Relaxed structures from a DFT study of Bi on N's site at the extrinsic stacking fault on (0001) in GaN (P63mc)

They can include metastable forms and reference structures, such as a clean host or a free molecule. Learned potentials proposed many of the starting structures, and made any amorphous part.

A guest at one site (BiGa132N131), relaxed in r2SCAN:
264
Lattice="9.551 -5.5143 0 0 11.0286 0 0 0 28.5262" pbc="T T T"
N 7.952 -2.753 1.919
N 3.184 -0.005 1.928
N 6.374 -0.004 1.911
N 9.544 0.004 1.919
N 1.588 2.759 1.928
N 4.78 2.759 1.928
N 7.967 2.762 1.919
N 3.184 5.521 1.911
N 6.375 5.518 1.919
N 9.545 5.51 1.911
N 1.593 8.263 1.919
N 4.775 8.263 1.919
Ga 9.536 -3.684 2.543
Ga 4.79 -0.928 2.543
Ga 6.383 1.831 2.543
Ga 1.591 4.612 2.543
Ga 4.777 4.612 2.543
Ga 1.578 10.1 2.543
Ga 6.368 -3.676 2.568
Ga 7.959 -0.919 2.569
Ga 3.184 1.838 2.555
Ga 7.96 4.595 2.569
Ga 0 7.352 2.568
Ga 3.184 7.352 2.569
N 6.368 -3.676 4.517
N 9.521 -3.69 4.483
N 4.803 -0.939 4.483
N 7.958 -0.919 4.52
N 3.184 1.838 4.519
N 6.398 1.824 4.483
N 1.589 4.628 4.483
N 4.779 4.628 4.483
N 7.961 4.596 4.52
N 0 7.352 4.517
N 3.184 7.351 4.52
N 1.565 10.09 4.483
Ga 3.184 -0.064 5.057
Ga 1.537 2.789 5.057
Ga 4.831 2.789 5.057
Ga 7.952 -2.755 5.163
Ga 0.003 0.001 5.164
Ga 6.365 0.001 5.164
Ga 9.545 0.005 5.163
Ga 7.967 2.759 5.163
Ga 3.184 5.511 5.164
Ga 6.374 5.519 5.163
Ga 1.591 8.263 5.163
Ga 4.777 8.263 5.163
N 3.184 -0.086 6.979
N 1.518 2.8 6.979
N 4.85 2.8 6.979
N 7.949 -2.748 7.113
N 0.02 0.011 7.127
N 6.348 0.011 7.127
N 9.538 0.004 7.113
N 7.97 2.767 7.113
N 3.184 5.492 7.127
N 6.381 5.519 7.113
N 1.595 8.257 7.113
N 4.773 8.257 7.113
Ga 3.184 1.838 7.252
Ga 6.368 -3.676 7.757
Ga 9.55 -3.656 7.761
Ga 4.759 -0.931 7.761
Ga 7.945 -0.911 7.763
Ga 6.37 1.859 7.761
Ga 1.573 4.586 7.761
Ga 4.795 4.586 7.761
Ga 7.974 4.603 7.763
Ga 3.184 7.335 7.763
Ga 0 7.352 7.757
Ga 1.609 10.097 7.761
N 6.368 -3.676 9.708
N 9.42 -3.652 9.727
N 4.82 -1.045 9.727
N 7.925 -0.899 9.721
Bi 3.184 1.838 9.678
N 6.5 1.862 9.727
N 7.994 4.615 9.721
N 1.505 4.697 9.727
N 4.863 4.697 9.727
N 3.184 7.312 9.721
N 0 7.352 9.708
N 1.548 9.983 9.727
Ga 7.875 -2.718 10.376
Ga 0.033 0.019 10.362
Ga 6.335 0.019 10.362
Ga 9.475 0.054 10.376
Ga 8.045 2.796 10.376
Ga 3.184 5.476 10.362
Ga 6.444 5.568 10.376
Ga 1.584 8.178 10.376
Ga 4.784 8.178 10.376
Ga 3.184 -0.407 10.546
Ga 1.24 2.96 10.546
Ga 5.128 2.961 10.546
N 7.936 -2.737 12.34
N 0.016 0.009 12.323
N 6.352 0.009 12.323
N 9.522 0.01 12.34
N 7.983 2.778 12.34
N 3.184 5.496 12.323
N 6.397 5.524 12.34
N 1.598 8.241 12.34
N 4.77 8.241 12.34
N 3.184 -0.088 12.463
N 1.516 2.801 12.463
N 4.852 2.801 12.463
Ga 7.98 -4.576 12.978
Ga 6.341 -1.831 12.978
Ga 1.592 0.919 12.995
Ga 4.776 0.919 12.994
Ga 7.939 0.938 12.978
Ga 3.184 3.676 12.994
Ga 1.585 6.406 12.978
Ga 4.783 6.406 12.978
Ga 0.027 9.198 12.978
Ga 9.483 -1.799 13.063
Ga 6.436 3.715 13.063
Ga 3.184 9.112 13.063
N 7.969 -4.587 14.933
N 6.356 -1.834 14.933
N 7.95 0.927 14.933
N 1.59 6.421 14.933
N 4.778 6.421 14.933
N 0.012 9.195 14.933
N 9.523 -1.822 14.992
N 1.591 0.918 14.951
N 4.777 0.918 14.951
N 3.184 3.677 14.951
N 6.396 3.693 14.992
N 3.184 9.157 14.992
Ga 6.368 -3.676 15.568
Ga 1.597 -0.92 15.59
Ga 4.771 -0.92 15.59
Ga 7.933 -0.904 15.598
Ga 0.002 1.843 15.59
Ga 3.184 1.838 15.586
Ga 6.365 1.843 15.59
Ga 1.589 4.591 15.59
Ga 4.779 4.591 15.59
Ga 7.986 4.61 15.598
Ga 3.184 7.322 15.598
Ga 0 7.352 15.568
N 6.368 -3.676 17.521
N 1.593 -0.92 17.538
N 4.775 -0.92 17.538
N 7.949 -0.913 17.542
N 0 1.839 17.538
N 3.184 1.838 17.536
N 6.368 1.839 17.538
N 1.591 4.595 17.538
N 4.777 4.595 17.538
N 7.97 4.601 17.542
N 3.184 7.34 17.542
N 0 7.352 17.521
Ga 7.957 -2.756 18.17
Ga 0.006 0.003 18.182
Ga 3.184 0 18.175
Ga 6.361 0.003 18.182
Ga 9.549 0.001 18.17
Ga 1.592 2.757 18.175
Ga 4.776 2.757 18.175
Ga 7.962 2.758 18.17
Ga 3.184 5.507 18.182
Ga 6.37 5.515 18.17
Ga 1.592 8.268 18.17
Ga 4.776 8.268 18.17
N 4.776 -2.758 20.117
N 7.959 -2.757 20.117
N 0.002 0.001 20.125
N 3.184 0 20.121
N 6.365 0.001 20.125
N 1.592 2.757 20.121
N 4.776 2.757 20.121
N 7.96 2.757 20.117
N 0 5.515 20.117
N 3.184 5.512 20.125
N 6.368 5.515 20.117
N 1.592 8.27 20.117
Ga 6.368 -3.677 20.754
Ga 1.593 -0.92 20.756
Ga 4.775 -0.921 20.756
Ga 7.959 -0.919 20.754
Ga 0 1.839 20.756
Ga 3.184 1.838 20.757
Ga 6.368 1.839 20.756
Ga 1.591 4.594 20.756
Ga 4.777 4.594 20.756
Ga 7.96 4.595 20.754
Ga 0 7.352 20.754
Ga 3.184 7.351 20.754
N 6.368 -3.677 22.7
N 1.593 -0.92 22.702
N 4.775 -0.92 22.702
N 7.959 -0.919 22.7
N 0 1.838 22.702
N 3.184 1.838 22.703
N 6.368 1.838 22.702
N 1.592 4.595 22.702
N 4.776 4.595 22.702
N 7.96 4.595 22.7
N 0 7.352 22.7
N 3.184 7.352 22.7
Ga 4.776 -2.758 23.336
Ga 7.959 -2.757 23.336
Ga 0.001 0 23.336
Ga 3.184 0 23.338
Ga 6.367 0 23.336
Ga 1.592 2.757 23.338
Ga 4.776 2.757 23.338
Ga 7.96 2.757 23.336
Ga 0 5.514 23.336
Ga 3.184 5.514 23.336
Ga 6.368 5.514 23.336
Ga 1.592 8.271 23.336
N 4.776 -2.757 25.281
N 7.96 -2.758 25.281
N 0.001 0 25.283
N 3.184 0 25.285
N 6.367 0 25.283
N 1.592 2.757 25.285
N 4.775 2.757 25.285
N 7.959 2.756 25.281
N 0.001 5.514 25.281
N 3.184 5.513 25.283
N 6.367 5.514 25.281
N 1.592 8.271 25.281
Ga 6.368 -3.676 25.917
Ga 1.592 -0.92 25.919
Ga 4.775 -0.92 25.919
Ga 7.96 -0.92 25.915
Ga 0 1.838 25.919
Ga 3.184 1.838 25.922
Ga 6.368 1.838 25.919
Ga 1.591 4.595 25.919
Ga 4.776 4.595 25.919
Ga 7.959 4.595 25.915
Ga 0 7.352 25.917
Ga 3.184 7.353 25.915
N 6.368 -3.676 27.862
N 9.55 -3.675 27.866
N 4.775 -0.921 27.866
N 7.96 -0.92 27.859
N 3.184 1.838 27.87
N 6.369 1.839 27.866
N 1.59 4.595 27.866
N 4.777 4.595 27.866
N 7.958 4.594 27.859
N 0 7.352 27.862
N 3.184 7.353 27.859
N 1.593 10.108 27.866
Ga 7.956 -2.755 28.5
Ga 3.184 -0.002 28.503
Ga 6.371 -0.002 28.494
Ga 9.547 0.002 28.5
Ga 1.591 2.758 28.503
Ga 4.777 2.758 28.503
Ga 7.963 2.759 28.5
Ga 3.184 5.517 28.494
Ga 6.372 5.516 28.5
Ga 9.548 5.512 28.494
Ga 1.592 8.267 28.5
Ga 4.775 8.267 28.5

A guest at one site (BiGa132N131), relaxed in r2SCAN:
264
Lattice="9.551 -5.5143 0 0 11.0286 0 0 0 28.5262" pbc="T T T"
N 7.91 -2.633 1.949
Bi 0.001 0 1.865
N 3.317 -0.02 1.949
N 6.368 0 1.926
N 7.877 2.652 1.949
N 1.642 2.881 1.949
N 3.184 5.514 1.926
N 6.236 5.495 1.949
N 1.675 8.166 1.949
N 4.808 -2.776 1.952
N 4.745 2.739 1.952
N 0.001 5.55 1.952
Ga 6.399 -3.694 2.6
Ga 4.861 -0.951 2.601
Ga 7.945 -0.83 2.601
Ga 3.154 1.82 2.6
Ga 6.298 1.78 2.601
Ga 4.691 4.563 2.601
Ga 1.607 4.684 2.601
Ga 3.254 7.295 2.601
Ga 0.001 7.387 2.6
Ga 1.942 -1.121 2.754
Ga 0.001 2.241 2.754
Ga 7.611 4.393 2.754
N 6.377 -3.682 4.563
N 4.794 -0.927 4.562
N 7.958 -0.9 4.562
N 3.175 1.833 4.563
N 6.353 1.827 4.562
N 1.594 4.614 4.562
N 4.759 4.587 4.562
N 3.2 7.341 4.562
N 0.001 7.363 4.563
N 1.663 -0.96 4.667
N 0.001 1.92 4.667
N 7.889 4.554 4.667
Ga 0.001 0 5.147
Ga 4.782 -2.761 5.207
Ga 7.932 -2.728 5.25
Ga 3.223 0.009 5.25
Ga 6.368 0 5.219
Ga 7.949 2.718 5.25
Ga 1.62 2.786 5.25
Ga 4.77 2.753 5.207
Ga 0.001 5.521 5.207
Ga 3.184 5.514 5.219
Ga 6.329 5.524 5.25
Ga 1.604 8.233 5.25
N 0.001 0 7.124
N 4.774 -2.756 7.16
N 7.945 -2.749 7.187
N 3.199 0.008 7.187
N 6.368 0 7.166
N 7.959 2.74 7.187
N 1.607 2.766 7.187
N 4.778 2.758 7.16
N 0.001 5.512 7.16
N 3.184 5.514 7.166
N 6.353 5.522 7.187
N 1.593 8.254 7.187
Ga 6.359 -3.671 7.819
Ga 1.59 -0.918 7.783
Ga 4.782 -0.923 7.812
Ga 7.96 -0.912 7.812
Ga 0.001 1.835 7.783
Ga 3.193 1.843 7.819
Ga 6.361 1.835 7.812
Ga 1.592 4.602 7.812
Ga 4.77 4.591 7.812
Ga 7.962 4.597 7.783
Ga 0.001 7.342 7.819
Ga 3.191 7.349 7.812
N 1.591 -0.919 9.737
N 0.001 1.837 9.737
N 7.961 4.596 9.737
N 6.366 -3.675 9.761
N 4.779 -0.922 9.757
N 7.961 -0.915 9.757
N 3.186 1.839 9.761
N 6.364 1.837 9.757
N 1.591 4.599 9.757
N 4.773 4.592 9.757
N 0.001 7.35 9.761
N 3.188 7.351 9.757
Ga 4.777 -2.758 10.395
Ga 7.963 -2.758 10.382
Ga 0.001 0 10.376
Ga 3.182 -0.003 10.382
Ga 6.368 0 10.392
Ga 1.589 2.757 10.382
Ga 4.776 2.757 10.395
Ga 7.959 2.76 10.382
Ga 0.001 5.515 10.395
Ga 3.184 5.514 10.392
Ga 6.37 5.512 10.382
Ga 1.594 8.274 10.382
N 4.776 -2.757 12.34
N 7.961 -2.757 12.332
N 0.001 0 12.327
N 3.183 -0.001 12.332
N 6.368 0 12.338
N 1.591 2.757 12.332
N 4.776 2.757 12.34
N 7.959 2.759 12.332
N 0.001 5.515 12.34
N 3.184 5.514 12.338
N 6.369 5.513 12.332
N 1.593 8.273 12.332
Ga 7.961 -4.596 12.968
Ga 3.184 -1.838 12.972
Ga 6.37 -1.839 12.972
Ga 1.591 0.918 12.968
Ga 4.774 0.918 12.972
Ga 7.96 0.921 12.972
Ga 0.001 3.675 12.972
Ga 3.182 3.675 12.972
Ga 6.369 3.677 12.972
Ga 1.593 6.435 12.972
Ga 4.778 6.432 12.972
Ga 0.001 9.192 12.968
N 7.96 -4.596 14.917
N 3.184 -1.838 14.92
N 6.369 -1.839 14.919
N 1.592 0.918 14.917
N 4.775 0.919 14.919
N 7.96 0.92 14.92
N 0.001 3.675 14.92
N 3.184 3.675 14.919
N 6.369 3.676 14.92
N 1.592 6.434 14.92
N 4.777 6.433 14.919
N 0.001 9.191 14.917
Ga 6.369 -3.677 15.555
Ga 1.592 -0.919 15.555
Ga 4.776 -0.919 15.555
Ga 7.96 -0.919 15.555
Ga 0.001 1.837 15.555
Ga 3.183 1.837 15.555
Ga 6.368 1.838 15.555
Ga 1.592 4.595 15.555
Ga 4.776 4.595 15.555
Ga 7.96 4.595 15.555
Ga 0.001 7.354 15.555
Ga 3.184 7.352 15.555
N 6.369 -3.677 17.503
N 1.592 -0.919 17.504
N 4.776 -0.919 17.502
N 7.96 -0.92 17.502
N 0.001 1.837 17.504
N 3.183 1.837 17.503
N 6.368 1.838 17.502
N 1.593 4.595 17.502
N 4.776 4.595 17.502
N 7.96 4.595 17.504
N 0.001 7.353 17.503
N 3.184 7.352 17.502
Ga 4.776 -2.757 18.138
Ga 7.96 -2.757 18.142
Ga 0 0 18.144
Ga 3.184 -0.001 18.142
Ga 6.368 0 18.139
Ga 1.592 2.757 18.142
Ga 4.776 2.757 18.138
Ga 7.959 2.757 18.142
Ga 0 5.514 18.138
Ga 3.184 5.514 18.139
Ga 6.368 5.513 18.142
Ga 1.593 8.271 18.142
N 4.775 -2.757 20.081
N 7.96 -2.756 20.088
N 0.001 0 20.092
N 3.185 -0.002 20.088
N 6.368 0 20.084
N 1.592 2.758 20.088
N 4.777 2.757 20.081
N 7.958 2.756 20.088
N 0.001 5.513 20.081
N 3.184 5.514 20.084
N 6.367 5.512 20.088
N 1.594 8.271 20.088
Ga 6.365 -3.675 20.716
Ga 1.594 -0.92 20.726
Ga 4.78 -0.922 20.722
Ga 7.96 -0.915 20.722
Ga 0.001 1.839 20.726
Ga 3.187 1.839 20.716
Ga 6.364 1.836 20.722
Ga 1.592 4.599 20.722
Ga 4.772 4.592 20.722
Ga 7.959 4.594 20.726
Ga 0.001 7.349 20.716
Ga 3.188 7.35 20.722
N 6.361 -3.673 22.658
N 1.597 -0.922 22.677
N 4.784 -0.924 22.667
N 7.96 -0.91 22.667
N 0.001 1.842 22.677
N 3.191 1.842 22.658
N 6.36 1.833 22.667
N 1.592 4.604 22.667
N 4.768 4.59 22.667
N 7.956 4.592 22.677
N 0.001 7.344 22.658
N 3.192 7.348 22.667
Ga 4.776 -2.757 23.317
Ga 7.945 -2.748 23.29
Ga 0.001 0 23.303
Ga 3.2 0.007 23.29
Ga 6.368 0 23.317
Ga 7.959 2.739 23.29
Ga 1.607 2.767 23.29
Ga 4.776 2.757 23.317
Ga 0.001 5.514 23.317
Ga 3.184 5.514 23.317
Ga 6.352 5.522 23.29
Ga 1.594 8.253 23.29
N 7.931 -2.737 25.229
N 3.216 0.014 25.229
N 7.956 2.722 25.229
N 1.621 2.777 25.229
N 6.336 5.528 25.229
N 1.596 8.236 25.229
N 4.777 -2.758 25.268
N 0.001 0 25.269
N 6.368 0 25.266
N 4.776 2.757 25.268
N 0.001 5.514 25.268
N 3.184 5.514 25.266
Ga 1.652 -0.954 25.801
Ga 0.001 1.906 25.801
Ga 7.901 4.561 25.801
Ga 6.37 -3.677 25.912
Ga 4.784 -0.922 25.912
Ga 7.959 -0.911 25.912
Ga 3.183 1.837 25.912
Ga 6.362 1.833 25.912
Ga 1.594 4.603 25.912
Ga 4.769 4.592 25.912
Ga 3.191 7.347 25.912
Ga 0.001 7.354 25.912
N 1.67 -0.964 27.722
N 0.001 1.928 27.722
N 7.882 4.55 27.721
N 6.385 -3.686 27.874
N 4.786 -0.93 27.863
N 7.964 -0.905 27.863
N 3.167 1.828 27.874
N 6.354 1.834 27.863
N 1.589 4.609 27.863
N 4.766 4.585 27.863
N 3.198 7.348 27.863
N 0.001 7.372 27.874
Ga 0.001 0 27.971
Ga 4.79 -2.766 28.517
Ga 7.975 -2.747 28.509
Ga 3.186 -0.019 28.509
Ga 6.368 0 28.504
Ga 4.762 2.749 28.517
Ga 1.577 2.767 28.509
Ga 7.943 2.765 28.509
Ga 0.001 5.53 28.517
Ga 3.184 5.514 28.504
Ga 6.367 5.495 28.509
Ga 1.609 8.279 28.509

A guest at one site (BiGa132N131), relaxed in r2SCAN:
264
Lattice="9.551 -5.5143 0 0 11.0286 0 0 0 28.5262" pbc="T T T"
Ga 7.875 -2.725 0.009
Ga 0.031 0.017 0.007
Ga 6.337 0.017 0.007
Ga 9.481 0.057 0.009
Ga 8.044 2.789 0.009
Ga 3.184 5.479 0.007
Ga 6.438 5.572 0.009
Ga 1.577 8.182 0.009
Ga 4.79 8.182 0.009
Ga 3.184 -0.403 0.162
Ga 1.243 2.958 0.162
Ga 5.126 2.959 0.162
N 7.942 -2.749 1.97
N 0.009 0.005 1.971
N 6.359 0.005 1.971
N 9.536 0.011 1.97
N 7.977 2.765 1.97
N 3.184 5.504 1.971
N 6.383 5.525 1.97
N 1.59 8.253 1.97
N 4.778 8.253 1.97
N 3.184 -0.082 2.074
N 1.521 2.798 2.074
N 4.847 2.798 2.074
Ga 6.368 -3.676 2.627
Ga 7.953 -0.916 2.615
Ga 3.184 1.838 2.555
Ga 7.965 4.599 2.615
Ga 3.184 7.345 2.615
Ga 0 7.352 2.627
Ga 9.512 -3.686 2.657
Ga 4.804 -0.948 2.657
Ga 6.407 1.828 2.657
Ga 1.581 4.634 2.657
Ga 4.787 4.634 2.657
Ga 1.564 10.081 2.657
N 3.184 1.838 4.532
N 6.367 -3.676 4.574
N 9.536 -3.685 4.595
N 4.79 -0.928 4.595
N 7.961 -0.92 4.567
N 6.383 1.83 4.595
N 1.592 4.613 4.595
N 4.776 4.613 4.595
N 7.957 4.594 4.567
N 0 7.352 4.574
N 3.184 7.355 4.567
N 1.577 10.101 4.595
Ga 7.953 -2.753 5.22
Ga 3.184 0.003 5.191
Ga 6.376 -0.005 5.227
Ga 9.545 0.003 5.22
Ga 1.595 2.756 5.191
Ga 4.773 2.756 5.191
Ga 7.965 2.761 5.22
Ga 3.184 5.524 5.227
Ga 6.374 5.518 5.22
Ga 9.542 5.509 5.227
Ga 1.592 8.264 5.22
Ga 4.775 8.264 5.22
N 3.184 0.001 7.145
N 1.593 2.757 7.145
N 4.774 2.757 7.145
N 7.956 -2.754 7.164
N 6.369 -0.001 7.168
N 9.547 0.001 7.164
N 7.962 2.76 7.164
N 3.184 5.517 7.168
N 6.371 5.515 7.164
N 9.549 5.513 7.168
N 1.593 8.268 7.164
N 4.774 8.268 7.164
Ga 6.367 -3.676 7.801
Ga 1.595 -0.918 7.791
Ga 4.772 -0.918 7.791
Ga 7.959 -0.919 7.804
Ga 0.002 1.841 7.791
Ga 3.184 1.838 7.785
Ga 6.365 1.841 7.791
Ga 1.591 4.592 7.791
Ga 4.777 4.592 7.791
Ga 7.96 4.596 7.804
Ga 0 7.353 7.801
Ga 3.184 7.352 7.804
N 6.367 -3.676 9.745
N 1.593 -0.919 9.739
N 4.774 -0.919 9.739
N 7.959 -0.919 9.747
N 0.001 1.839 9.739
N 3.184 1.838 9.735
N 6.366 1.839 9.739
N 1.591 4.594 9.739
N 4.776 4.594 9.739
N 7.959 4.596 9.747
N 0 7.353 9.745
N 3.184 7.353 9.747
Ga 4.775 -2.756 10.377
Ga 7.96 -2.758 10.377
Ga 0.002 0.001 10.374
Ga 3.183 0.002 10.373
Ga 6.365 0.001 10.374
Ga 1.593 2.757 10.373
Ga 4.774 2.757 10.373
Ga 7.958 2.757 10.377
Ga 0.001 5.514 10.377
Ga 3.183 5.512 10.374
Ga 6.366 5.514 10.377
Ga 1.592 8.273 10.377
N 4.775 -2.756 12.324
N 7.959 -2.757 12.324
N 0.001 0.001 12.323
N 3.183 0.001 12.322
N 6.366 0.001 12.323
N 1.592 2.757 12.322
N 4.774 2.757 12.322
N 7.958 2.757 12.324
N 0 5.514 12.324
N 3.183 5.513 12.323
N 6.367 5.514 12.324
N 1.592 8.272 12.324
Ga 7.959 -4.595 12.959
Ga 3.183 -1.837 12.959
Ga 6.367 -1.837 12.959
Ga 1.592 0.92 12.961
Ga 4.775 0.92 12.961
Ga 7.958 0.919 12.959
Ga 0.001 3.676 12.959
Ga 3.183 3.676 12.961
Ga 6.366 3.676 12.959
Ga 1.592 6.433 12.959
Ga 4.775 6.433 12.959
Ga 0 9.191 12.959
N 7.959 -4.595 14.907
N 3.183 -1.837 14.907
N 6.366 -1.838 14.907
N 1.592 0.919 14.91
N 4.775 0.919 14.91
N 7.958 0.92 14.907
N 0 3.676 14.907
N 3.183 3.676 14.91
N 6.366 3.676 14.907
N 1.591 6.433 14.907
N 4.775 6.433 14.907
N 0 9.191 14.907
Ga 6.367 -3.676 15.542
Ga 1.592 -0.919 15.545
Ga 4.775 -0.919 15.545
Ga 7.959 -0.919 15.541
Ga -0.001 1.839 15.545
Ga 3.183 1.838 15.548
Ga 6.367 1.839 15.545
Ga 1.591 4.595 15.545
Ga 4.776 4.595 15.545
Ga 7.958 4.595 15.541
Ga 0 7.353 15.542
Ga 3.183 7.353 15.541
N 6.367 -3.676 17.489
N 9.55 -3.675 17.494
N 4.774 -0.921 17.494
N 7.96 -0.92 17.486
N 3.183 1.838 17.498
N 6.368 1.84 17.494
N 1.59 4.596 17.494
N 4.777 4.596 17.494
N 7.958 4.595 17.486
N 0 7.352 17.489
N 3.183 7.353 17.486
N 1.592 10.108 17.494
Ga 7.955 -2.755 18.13
Ga 3.183 -0.001 18.134
Ga 6.37 -0.002 18.124
Ga 9.547 0.002 18.13
Ga 1.59 2.758 18.134
Ga 4.776 2.758 18.134
Ga 7.963 2.76 18.13
Ga 3.183 5.518 18.124
Ga 6.371 5.516 18.13
Ga 9.548 5.513 18.124
Ga 1.592 8.267 18.13
Ga 4.775 8.267 18.13
N 7.951 -2.753 20.075
N 3.183 -0.005 20.085
N 6.374 -0.004 20.066
N 9.543 0.004 20.075
N 1.587 2.759 20.085
N 4.779 2.759 20.085
N 7.967 2.762 20.075
N 3.183 5.522 20.066
N 6.375 5.518 20.075
N 9.544 5.51 20.066
N 1.592 8.262 20.075
N 4.775 8.262 20.075
Ga 6.367 -3.676 20.725
Ga 9.535 -3.684 20.698
Ga 4.79 -0.929 20.698
Ga 7.959 -0.919 20.725
Ga 3.183 1.838 20.711
Ga 6.383 1.83 20.698
Ga 1.59 4.613 20.698
Ga 4.776 4.613 20.698
Ga 7.959 4.595 20.725
Ga 0 7.352 20.725
Ga 3.183 7.353 20.725
Ga 1.577 10.1 20.698
N 9.519 -3.691 22.637
N 4.804 -0.94 22.637
N 6.399 1.823 22.637
N 1.588 4.63 22.637
N 4.779 4.63 22.637
N 1.563 10.089 22.637
N 6.367 -3.676 22.674
N 7.959 -0.919 22.676
N 3.184 1.838 22.677
N 7.96 4.595 22.676
N 0 7.352 22.674
N 3.184 7.352 22.676
Ga 3.184 -0.069 23.209
Ga 1.532 2.791 23.209
Ga 4.835 2.791 23.208
Ga 7.951 -2.754 23.32
Ga 0.001 0.001 23.32
Ga 6.366 0.001 23.32
Ga 9.545 0.005 23.32
Ga 7.967 2.76 23.32
Ga 3.184 5.512 23.32
Ga 6.374 5.519 23.32
Ga 1.59 8.263 23.32
Ga 4.777 8.263 23.32
N 3.184 -0.09 25.129
N 1.514 2.802 25.129
N 4.854 2.802 25.129
N 7.949 -2.747 25.27
N 0.017 0.01 25.282
N 6.35 0.01 25.282
N 9.537 0.004 25.27
N 7.97 2.767 25.27
N 3.184 5.494 25.282
N 6.381 5.518 25.27
N 1.596 8.257 25.27
N 4.772 8.257 25.27
Ga 3.184 1.838 25.378
Ga 6.367 -3.676 25.911
Ga 9.55 -3.658 25.917
Ga 4.76 -0.93 25.917
Ga 7.945 -0.911 25.925
Ga 6.369 1.857 25.917
Ga 1.575 4.587 25.917
Ga 4.793 4.587 25.917
Ga 7.973 4.603 25.925
Ga 3.184 7.336 25.925
Ga 0 7.352 25.911
Ga 1.607 10.099 25.917
Bi 3.185 1.838 27.799
N 6.367 -3.676 27.86
N 9.419 -3.657 27.883
N 4.825 -1.043 27.883
N 7.928 -0.901 27.885
N 6.5 1.857 27.883
N 7.991 4.613 27.885
N 1.51 4.7 27.883
N 4.859 4.701 27.883
N 3.184 7.316 27.885
N 0 7.352 27.86
N 1.543 9.985 27.883
